Relaxed surfaces of Ca2Sr2Ni13 (R-3m)

Miller indices refer to the conventional cell with roughly a = 4.9 Å, c = 40.2 Å. A slab's termination, or an adsorbate's site, needn't be the most stable one. Unless it was free, the lattice is the bulk crystal's, which may come from another functional.

A (0001) slab (4 Ca, 26 Ni and 4 Sr atoms), relaxed in r2SCAN:
34
Lattice="4.882 0 0 -2.441 4.2279 0 0 0 39.5727" pbc="T T F"
Sr 0 2.819 7.593
Ni 1.221 0.705 9.383
Ni 3.661 0.705 9.383
Ni 2.441 2.818 9.383
Ni 0 0 11.291
Ni 2.441 1.409 11.289
Ca 0 2.819 11.363
Ni 1.22 0.705 13.251
Ni 3.662 0.705 13.251
Ni 2.441 2.819 13.251
Ca 0 2.819 15.105
Ni 0 0 15.219
Ni 2.441 1.409 15.216
Ni 1.224 0.706 17.123
Ni 3.658 0.706 17.123
Ni 2.441 2.815 17.123
Sr 0 2.819 18.795
Sr 2.441 1.409 20.777
Ni 0 1.413 22.449
Ni -1.217 3.521 22.449
Ni 1.217 3.521 22.449
Ni 0 0 24.354
Ni 0 2.819 24.357
Ca 2.441 1.409 24.467
Ni 0 1.409 26.322
Ni -1.221 3.523 26.322
Ni 1.221 3.523 26.322
Ca 2.441 1.409 28.21
Ni 0 0 28.282
Ni 0 2.819 28.284
Ni 0 1.409 30.19
Ni -1.22 3.523 30.19
Ni 1.22 3.523 30.19
Sr 2.441 1.409 31.98

A (02-21) slab (12 Ca, 78 Ni and 12 Sr atoms), relaxed in r2SCAN:
102
Lattice="4.882 0 0 -2.441 26.1982 0 0 0 27.5734" pbc="T T F"
Ni 0 22.622 7.541
Ca 2.441 24.827 7.535
Sr 0 6.589 7.939
Ni 2.441 0.684 7.985
Ca 0 2.611 8.111
Sr 2.441 20.227 8.059
Ni 2.441 11.675 8.472
Ni 2.441 4.656 8.63
Ni 1.223 9.616 8.718
Ni 3.659 9.616 8.718
Ni 0 24.715 8.903
Ni 2.441 15.686 9.1
Ni 0 11.566 9.334
Ni -1.25 13.594 9.287
Ni 1.25 13.594 9.287
Ni -1.244 22.743 9.406
Ni 1.244 22.743 9.406
Ni 2.441 2.449 9.594
Ni 1.208 0.354 9.936
Ni 3.674 0.354 9.936
Ni 0 15.523 9.901
Ni -1.22 17.574 9.882
Ni 1.22 17.574 9.882
Ni 2.441 24.509 10.35
Ni 1.187 4.245 10.526
Ni 3.694 4.245 10.526
Sr 2.441 7.563 10.505
Ni 0 9.496 10.728
Ni 0 2.2 10.89
Sr 0 20.628 11.002
Ca 2.441 11.361 11.07
Ni 0 13.255 11.301
Ni 2.441 22.341 11.453
Ca 2.441 15.065 11.659
Ca 0 24.348 11.737
Ni 0 16.962 11.878
Ni 0 0.015 12.029
Ca 2.441 1.826 12.326
Sr 2.441 18.66 12.306
Ni 0 11.103 12.456
Ni 0 3.795 12.655
Ni 1.232 9.105 12.8
Ni 3.65 9.105 12.8
Sr 2.441 5.367 13.028
Ni 0 14.912 13.085
Ni 2.441 24.02 13.115
Ni 1.225 12.891 13.448
Ni 3.657 12.891 13.448
Ni -1.207 22.03 13.517
Ni 1.207 22.03 13.517
Ni 0 1.69 13.74
Ni 2.441 10.843 13.836
Ni -1.207 16.701 14.06
Ni 1.207 16.701 14.06
Ni -1.225 25.84 14.128
Ni 1.225 25.84 14.128
Sr 0 7.166 14.548
Ni 2.441 14.711 14.461
Ni 0 23.819 14.491
Ni 1.209 3.428 14.776
Ni 3.673 3.428 14.776
Ni 2.441 8.738 14.921
Ni 2.441 1.43 15.12
Ca 0 10.707 15.25
Sr 2.441 20.071 15.271
Ni 2.441 12.518 15.547
Ni 0 21.769 15.698
Ca 0 14.383 15.839
Ca 2.441 23.666 15.918
Ni 2.441 16.39 16.124
Ni 0 25.476 16.275
Ca 0 1.171 16.506
Sr 0 18.103 16.574
Ni 2.441 10.333 16.686
Ni 2.441 3.036 16.848
Ni 1.253 8.287 17.05
Ni 3.629 8.287 17.05
Sr 0 4.97 17.071
Ni 2.441 14.222 17.226
Ni 1.233 12.179 17.64
Ni 3.649 12.179 17.64
Ni -1.22 21.157 17.694
Ni 1.22 21.157 17.694
Ni 0 23.209 17.675
Ni 0 10.083 17.982
Ni 2.441 0.966 18.243
Ni -1.244 15.988 18.17
Ni 1.244 15.988 18.17
Ni -1.25 25.137 18.289
Ni 1.25 25.137 18.289
Ni 2.441 23.045 18.476
Ni 0 14.016 18.674
Ni 1.218 2.917 18.859
Ni 3.664 2.917 18.859
Ni 0 7.876 18.946
Ni 0 0.858 19.104
Ca 2.441 9.922 19.465
Sr 2.441 18.504 19.517
Sr 2.441 5.944 19.637
Ni 0 11.849 19.591
Ca 2.441 13.904 20.041
Ni 0 16.108 20.035

A (01-12) slab (12 Ca, 78 Ni and 12 Sr atoms), relaxed in r2SCAN:
102
Lattice="4.882 0 0 0 26.7608 0 0 0 27.7991" pbc="T T F"
Ni 2.441 26.748 7.912
Ca 0 1.905 8.098
Sr 0 5.923 8.124
Ca 0 15.209 8.118
Sr 0 19.151 8.205
Ni 2.441 3.996 8.703
Ni 2.441 17.28 8.67
Ni 2.441 11.098 8.849
Ni 2.441 24.564 8.794
Ni 1.227 9.009 8.997
Ni 3.655 9.009 8.997
Ni 1.235 22.476 9.039
Ni 3.647 22.476 9.039
Ni 2.441 1.737 9.536
Ni 2.441 15.081 9.614
Ni 0 10.941 9.678
Ni 1.253 12.98 9.764
Ni 3.629 12.98 9.764
Ni 0 24.337 9.767
Ni 1.207 26.389 9.811
Ni 3.675 26.389 9.811
Ni 1.179 16.847 10.548
Ni 3.703 16.847 10.548
Ni 1.183 3.468 10.565
Ni 3.699 3.468 10.565
Sr 2.441 6.858 10.701
Sr 2.441 20.296 10.725
Ni 0 14.763 10.807
Ni 0 1.407 10.863
Ni 0 8.79 10.997
Ni 0 22.182 11.034
Ca 2.441 10.606 11.429
Ca 2.441 24.037 11.445
Ni 0 12.453 11.738
Ni 0 25.863 11.825
Ca 2.441 0.949 12.231
Ca 2.441 14.294 12.22
Ni 0 16.274 12.64
Ni 0 2.924 12.673
Ni 0 10.275 12.822
Ni 0 23.69 12.845
Ni 1.235 8.281 13.05
Ni 3.647 8.281 13.05
Sr 2.441 4.468 13.108
Sr 2.441 17.828 13.095
Ni 1.235 21.701 13.084
Ni 3.647 21.701 13.084
Ni 0 0.736 13.596
Ni 0 14.08 13.556
Ni 1.219 12.033 13.869
Ni 3.663 12.033 13.869
Ni 1.222 25.439 13.932
Ni 3.66 25.439 13.932
Ni 2.441 9.975 14.205
Ni 2.441 23.391 14.244
Sr 0 6.243 14.694
Ni 1.206 15.77 14.715
Ni 3.676 15.77 14.715
Sr 0 19.643 14.701
Ni 1.206 2.429 14.751
Ni 3.676 2.429 14.751
Ni 2.441 0.435 14.978
Ni 2.441 13.782 14.954
Ni 2.441 7.786 15.129
Ni 2.441 21.196 15.158
Ca 0 9.761 15.569
Ca 0 23.177 15.579
Ni 2.441 11.609 15.975
Ni 2.441 25.018 16.062
Ca 0 0.103 16.372
Ca 0 13.436 16.354
Ni 2.441 1.919 16.804
Ni 2.441 15.29 16.765
Ni 2.441 9.304 16.937
Ni 2.441 22.707 16.991
Sr 0 3.851 17.1
Sr 0 17.178 17.073
Ni 1.258 7.243 17.237
Ni 3.624 7.243 17.237
Ni 1.262 20.623 17.249
Ni 3.62 20.623 17.249
Ni 1.234 11.083 17.989
Ni 3.648 11.083 17.989
Ni 2.441 13.136 18.032
Ni 1.188 24.489 18.036
Ni 3.694 24.489 18.036
Ni 2.441 26.528 18.122
Ni 0 22.388 18.185
Ni 0 8.975 18.266
Ni 1.214 1.699 18.804
Ni 3.668 1.699 18.804
Ni 1.206 14.998 18.76
Ni 3.676 14.998 18.76
Ni 0 12.908 19.005
Ni 0 26.372 18.952
Ni 0 6.716 19.098
Ni 0 20.188 19.127
Sr 2.441 18.316 19.594
Sr 2.441 4.789 19.676
Ca 2.441 8.807 19.703
Ca 2.441 22.259 19.68
Ni 0 10.726 19.889

A (10-11) slab (12 Ca, 78 Ni and 12 Sr atoms), relaxed in r2SCAN:
102
Lattice="4.882 0 0 0 26.3117 0 0 0 28.0107" pbc="T T F"
Ni 2.441 0.189 7.821
Ca 0 24.535 7.807
Ca 2.441 11.327 7.944
Sr 2.441 7.342 8.064
Ni 0 9.365 8.226
Sr 0 20.471 8.218
Ni 2.441 22.516 8.167
Ni 2.441 2.238 8.96
Ni 0 15.332 9.169
Ni 2.441 24.596 9.239
Ni 1.238 4.259 9.39
Ni 3.644 4.259 9.39
Ni 0 11.335 9.446
Ni 1.209 17.367 9.523
Ni 3.673 17.367 9.523
Ni 1.206 0.308 9.756
Ni 3.676 0.308 9.756
Ni 0 2.338 9.932
Ni 1.193 13.36 9.859
Ni 3.689 13.36 9.859
Ni 2.441 15.382 10.015
Ni 1.194 22.758 10.1
Ni 3.688 22.758 10.1
Ni 1.254 9.454 10.176
Ni 3.628 9.454 10.176
Ni 0 24.746 10.626
Ni 2.441 11.465 10.677
Ni 0 4.296 11.447
Sr 2.441 6.068 11.351
Ni 2.441 17.319 11.567
Sr 0 19.097 11.558
Ca 2.441 2.413 11.654
Ni 0 0.596 11.82
Ca 0 15.447 11.797
Ni 2.441 13.608 11.892
Ca 2.441 25.013 12.017
Ca 0 11.725 12.144
Ni 0 22.992 12.217
Ni 2.441 9.732 12.305
Sr 2.441 21.369 12.431
Sr 0 8.099 12.515
Ni 0 2.619 13.102
Ni 2.441 15.625 13.209
Ni 0 25.061 13.381
Ni 2.441 11.766 13.516
Ni 1.222 4.571 13.57
Ni 3.66 4.571 13.57
Ni 1.223 17.576 13.692
Ni 3.659 17.576 13.692
Ni 1.221 0.751 13.961
Ni 3.661 0.751 13.961
Ni 1.221 13.763 14.049
Ni 3.661 13.763 14.049
Ni 1.223 23.249 14.318
Ni 3.659 23.249 14.318
Ni 1.222 9.943 14.443
Ni 3.66 9.943 14.443
Ni 2.441 2.749 14.496
Ni 0 15.765 14.629
Ni 2.441 25.201 14.8
Ni 0 11.896 14.909
Sr 0 6.415 15.498
Sr 2.441 19.458 15.576
Ni 2.441 4.782 15.707
Ni 0 17.834 15.792
Ca 0 2.789 15.868
Ca 2.441 15.814 15.993
Ni 2.441 0.905 16.119
Ni 0 13.919 16.191
Ca 0 25.379 16.213
Ca 2.441 12.102 16.357
Ni 2.441 23.507 16.443
Sr 0 21.728 16.452
Ni 0 10.22 16.565
Sr 2.441 8.448 16.661
Ni 2.441 3.049 17.334
Ni 0 16.082 17.384
Ni 1.254 5.059 17.836
Ni 3.628 5.059 17.836
Ni 1.194 18.07 17.91
Ni 3.688 18.07 17.91
Ni 2.441 25.443 17.995
Ni 0 12.178 18.08
Ni 1.193 1.154 18.152
Ni 3.689 1.154 18.152
Ni 1.206 14.208 18.254
Ni 3.676 14.208 18.254
Ni 1.209 23.458 18.487
Ni 3.673 23.458 18.487
Ni 0 3.178 18.565
Ni 1.238 10.257 18.622
Ni 3.644 10.257 18.622
Ni 2.441 16.232 18.771
Ni 0 25.493 18.841
Ni 2.441 12.278 19.051
Ni 0 5.148 19.786
Ni 2.441 18.312 19.843
Sr 0 20.357 19.793
Sr 2.441 7.171 19.948
Ca 2.441 3.185 20.067
Ni 2.441 14.328 20.189
Ca 0 16.293 20.203

A (10-11) slab (12 Ca, 78 Ni and 12 Sr atoms), relaxed in r2SCAN with the first 38 atoms held:
102
Lattice="4.882 0 0 0 26.3117 0 0 0 27.8114" pbc="T T F"
Ca 2.441 2.302 11.704
Ca 0 15.458 11.704
Ni 0 0.453 11.904
Ni 2.441 13.609 11.904
Ca 0 11.759 12.103
Ca 2.441 24.915 12.103
Ni 2.441 9.758 12.315
Ni 0 22.914 12.315
Sr 0 8.094 12.498
Sr 2.441 21.25 12.498
Ni 0 2.556 13.094
Ni 2.441 15.712 13.094
Ni 2.441 11.804 13.516
Ni 0 24.96 13.516
Ni 1.217 4.53 13.589
Ni 3.665 4.53 13.589
Ni 1.224 17.686 13.589
Ni 3.658 17.686 13.589
Ni 1.22 0.679 14.005
Ni 3.661 0.679 14.005
Ni 1.22 13.835 14.005
Ni 3.661 13.835 14.005
Ni 1.217 9.985 14.422
Ni 3.665 9.985 14.422
Ni 1.224 23.141 14.422
Ni 3.658 23.141 14.422
Ni 2.441 2.711 14.495
Ni 0 15.867 14.495
Ni 0 11.958 14.916
Ni 2.441 25.114 14.916
Sr 0 6.42 15.513
Sr 2.441 19.576 15.513
Ni 2.441 4.757 15.696
Ni 0 17.913 15.696
Ca 0 2.755 15.908
Ca 2.441 15.911 15.908
Ni 2.441 0.906 16.107
Ni 0 14.062 16.107
Ni 2.441 0.058 7.899
Ca 2.441 11.282 7.872
Ni 0 13.214 7.899
Ca 0 24.438 7.872
Sr 2.441 7.291 8.091
Sr 0 20.447 8.091
Ni 0 9.275 8.226
Ni 2.441 22.431 8.226
Ni 2.441 2.116 9.017
Ni 0 15.271 9.017
Ni 0 11.322 9.335
Ni 2.441 24.478 9.335
Ni 1.237 4.14 9.421
Ni 3.645 4.14 9.421
Ni 1.204 17.296 9.421
Ni 3.678 17.296 9.421
Ni 1.204 0.193 9.831
Ni 3.678 0.193 9.831
Ni 1.237 13.349 9.831
Ni 3.645 13.349 9.831
Ni 0 2.228 10.024
Ni 2.441 15.384 10.024
Ni 1.252 9.468 10.174
Ni 3.63 9.468 10.174
Ni 1.189 22.624 10.174
Ni 3.693 22.624 10.174
Ni 2.441 11.464 10.681
Ni 0 24.62 10.681
Sr 2.441 5.978 11.367
Sr 0 19.133 11.367
Ni 0 4.234 11.465
Ni 2.441 17.39 11.465
Ca 2.441 12.18 16.291
Ca 0 25.336 16.291
Sr 2.441 8.519 16.638
Ni 0 10.292 16.557
Sr 0 21.675 16.638
Ni 2.441 23.448 16.557
Ni 2.441 3.048 17.346
Ni 0 16.203 17.346
Ni 1.255 5.06 17.833
Ni 3.627 5.06 17.833
Ni 1.186 18.216 17.833
Ni 3.696 18.216 17.833
Ni 0 12.292 18.031
Ni 2.441 25.448 18.031
Ni 1.197 1.159 18.166
Ni 3.685 1.159 18.166
Ni 1.244 14.314 18.166
Ni 3.637 14.314 18.166
Ni 0 3.184 18.583
Ni 1.232 10.325 18.602
Ni 3.65 10.325 18.602
Ni 2.441 16.34 18.583
Ni 1.209 23.481 18.602
Ni 3.673 23.481 18.602
Ni 2.441 12.367 18.907
Ni 0 25.523 18.907
Ni 0 5.163 19.784
Ni 2.441 18.319 19.784
Sr 2.441 7.193 19.912
Sr 0 20.348 19.912
Ca 2.441 3.204 20.078
Ca 0 16.359 20.078
